Relaxed structures from a DFT study of the aqueous equilibrium [Co(H2O)6]²⁺ + C3H6NO2⁻ ⇌ [Co(C3H6NO2)(H2O)4]⁺ + 2 H2O; ligand, in any protonation state: β-alaninate

They can include metastable forms and fragments. Learned potentials proposed many of the starting structures.

A dissolved species (3 C, 1 Co, 14 H, 1 N and 6 O atoms, charge +1, quartet), relaxed in B3LYP-D4 in a continuum of water:
25
pbc="F F F"
Co -0.089 -0.764 -0.4
N 1.322 0.771 -0.076
C 1.044 1.56 1.144
C -0.341 2.198 1.114
C -1.531 1.257 1.294
O -1.419 0.035 0.917
O -2.58 1.71 1.796
H 2.258 0.362 -0.011
H 1.353 1.4 -0.884
H 1.137 0.887 2.01
H 1.798 2.355 1.263
H -0.404 2.97 1.894
H -0.487 2.723 0.152
O -1.497 -2.34 -0.864
O -0.948 0.285 -2.099
O 0.669 -2.114 1.118
O 1.334 -1.741 -1.695
H -2.426 -2.088 -0.733
H -1.372 -3.133 -0.318
H -1.894 0.48 -1.999
H -0.541 1.133 -2.339
H 1.637 -2.137 1.189
H 0.357 -1.878 2.007
H 1.52 -1.281 -2.53
H 1.099 -2.648 -1.95

A dissolved species (3 C, 1 Co, 16 H, 1 N and 7 O atoms, charge +1, quartet), relaxed in B3LYP-D4 in a continuum of water:
28
pbc="F F F"
Co -1.007 0.528 0.376
N 0.896 0.842 -0.538
C 1.409 -0.045 -1.621
C 2.497 -1.002 -1.153
C 2.161 -2.036 -0.074
O 3.121 -2.555 0.54
O 0.94 -2.342 0.148
H 1.605 0.93 0.196
H 0.799 1.789 -0.914
H 1.835 0.577 -2.422
H 0.566 -0.594 -2.061
H 2.842 -1.58 -2.029
H 3.375 -0.435 -0.805
O -1.308 -1.294 -0.677
O -2.933 0.382 1.338
O -0.761 2.322 1.515
O -0.171 -0.644 1.979
O -2.084 1.548 -1.165
H 0.348 -1.354 1.531
H -1.54 2.575 2.035
H -0.469 -1.809 -0.484
H -2.278 2.483 -0.988
H -3.64 -0.007 0.798
H -0.019 2.324 2.141
H -2.044 -1.824 -0.334
H 0.454 -0.175 2.554
H -1.673 1.532 -2.044
H -2.92 -0.138 2.157

A dissolved species (3 C, 1 Co, 12 H, 1 N and 5 O atoms, charge +1, quartet), relaxed in B3LYP-D4 in a continuum of water:
22
pbc="F F F"
Co 0.607 -0.454 0.395
N -0.527 -0.514 -1.339
C -1.78 0.265 -1.201
C -1.511 1.729 -0.862
C -1.008 2.037 0.547
O -0.203 1.21 1.126
O -1.364 3.096 1.094
H 0.013 -0.148 -2.13
H -0.751 -1.482 -1.585
H -2.388 -0.209 -0.416
H -2.356 0.22 -2.138
H -2.43 2.309 -1.022
H -0.762 2.136 -1.565
O -0.081 -2.223 1.217
O 2.466 -0.402 -0.504
O 1.738 -0.384 2.288
H -0.371 -2.938 0.627
H 0.436 -2.639 1.926
H 3.265 -0.62 0.004
H 2.572 -0.81 -1.379
H 1.78 0.52 2.638
H 2.656 -0.7 2.281

A dissolved species (3 C, 1 Co, 16 H, 1 N and 7 O atoms, charge +1, quartet), relaxed in B3LYP-D4 in a continuum of water:
28
pbc="F F F"
Co 0.057 0.548 -1.335
N 1.163 -0.392 2.241
C -0.092 -0.788 2.942
C -0.99 -1.679 2.08
C -1.407 -0.958 0.806
O -0.641 -1.091 -0.202
O -2.424 -0.216 0.83
H 1.81 0.049 2.905
H 1.649 -1.214 1.861
H -0.61 0.14 3.224
H 0.185 -1.322 3.86
H -0.456 -2.607 1.826
H -1.877 -1.931 2.678
O -1.868 1.51 -1.09
O 0.846 2.12 -2.619
O -0.81 -0.335 -3.117
O 1.845 -0.551 -1.926
O 0.835 1.351 0.313
H 2.646 -0.003 -1.94
H 1.694 1.77 0.157
H 0.526 3.01 -2.401
H -1.797 2.398 -0.707
H -1.562 -0.92 -2.931
H 0.643 2.004 -3.561
H 1.013 0.333 1.417
H -2.248 0.932 -0.366
H 2.052 -1.284 -1.323
H -0.183 -0.877 -3.622

A dissolved species (3 C, 1 Co, 16 H, 1 N and 7 O atoms, charge +1, quartet), relaxed in B3LYP-D4 in a continuum of water:
28
pbc="F F F"
Co 0.056 0.543 -1.337
N 1.163 -0.414 2.228
C -0.093 -0.81 2.929
C -0.992 -1.697 2.065
C -1.409 -0.972 0.793
O -0.643 -1.102 -0.215
O -2.427 -0.232 0.819
H 1.812 0.021 2.893
H 1.645 -1.234 1.841
H -0.609 0.117 3.215
H 0.185 -1.348 3.845
H -0.46 -2.625 1.807
H -1.879 -1.95 2.662
O -1.869 1.504 -1.092
O 0.851 2.12 -2.62
O -0.802 -0.307 -3.137
O 1.844 -0.563 -1.921
O 0.834 1.344 0.311
H 2.632 -0.002 -1.996
H 1.694 1.76 0.156
H 0.792 3.004 -2.224
H -1.796 2.389 -0.702
H -1.589 -0.854 -2.978
H 0.399 2.198 -3.476
H 1.013 0.317 1.41
H -2.251 0.923 -0.372
H 2.086 -1.254 -1.283
H -0.187 -0.88 -3.623

A dissolved species with 12 outer waters (3 C, 1 Co, 38 H, 1 N and 18 O atoms, charge +1, quartet), relaxed in B3LYP-D4 in a continuum of water:
61
pbc="F F F"
Co 0.983 0.122 0.409
N 1.935 1.966 0.888
C 1.67 2.397 2.278
C 0.224 2.839 2.454
C -0.831 1.813 2.072
O -0.484 0.601 1.88
O -2.025 2.202 1.956
H 2.938 1.812 0.766
H 1.682 2.717 0.238
H 1.9 1.553 2.944
H 2.331 3.231 2.563
H 0.047 3.098 3.511
H 0.026 3.758 1.881
O -0.014 -1.737 0.021
O -0.3 1.092 -1.079
O 2.174 -0.944 1.851
O 2.461 -0.312 -1.05
H -0.935 -1.672 -0.354
H -0.113 -2.319 0.815
H -1.254 1.026 -0.83
H -0.124 2.071 -1.111
H 2.506 -1.826 1.548
H 1.612 -1.13 2.64
H 2.472 0.248 -1.868
H 2.41 -1.243 -1.36
O -2.111 4.487 0.39
H -2.928 4.448 -0.13
H -2.163 3.719 1.008
O 1.876 -2.979 -1.452
H 1.034 -2.663 -1.04
H 1.633 -3.517 -2.22
O -2.948 0.977 -0.283
H -2.758 1.38 0.603
H -3.553 1.586 -0.733
O 3.066 -3.387 0.992
H 4.033 -3.428 0.932
H 2.749 -3.389 0.059
O 0.115 3.747 -1.05
H 0.094 4.163 -1.925
H -0.69 4.079 -0.58
O -3.118 -3.457 1.076
H -2.978 -2.867 0.296
H -3.421 -4.301 0.709
O 2.401 1.166 -3.328
H 3.028 0.85 -3.996
H 1.515 0.871 -3.642
O -0.23 0.336 -3.68
H -0.31 0.615 -2.729
H -0.711 1.011 -4.183
O 0.212 -1.304 3.78
H -0.168 -0.557 3.269
H -0.143 -2.097 3.321
O -1.965 -1.825 -3.589
H -1.302 -1.099 -3.687
H -1.479 -2.639 -3.792
O -0.615 -3.382 2.128
H -0.197 -4.256 2.138
H -1.545 -3.522 1.811
O -2.521 -1.658 -0.913
H -2.399 -1.736 -1.892
H -2.793 -0.73 -0.732
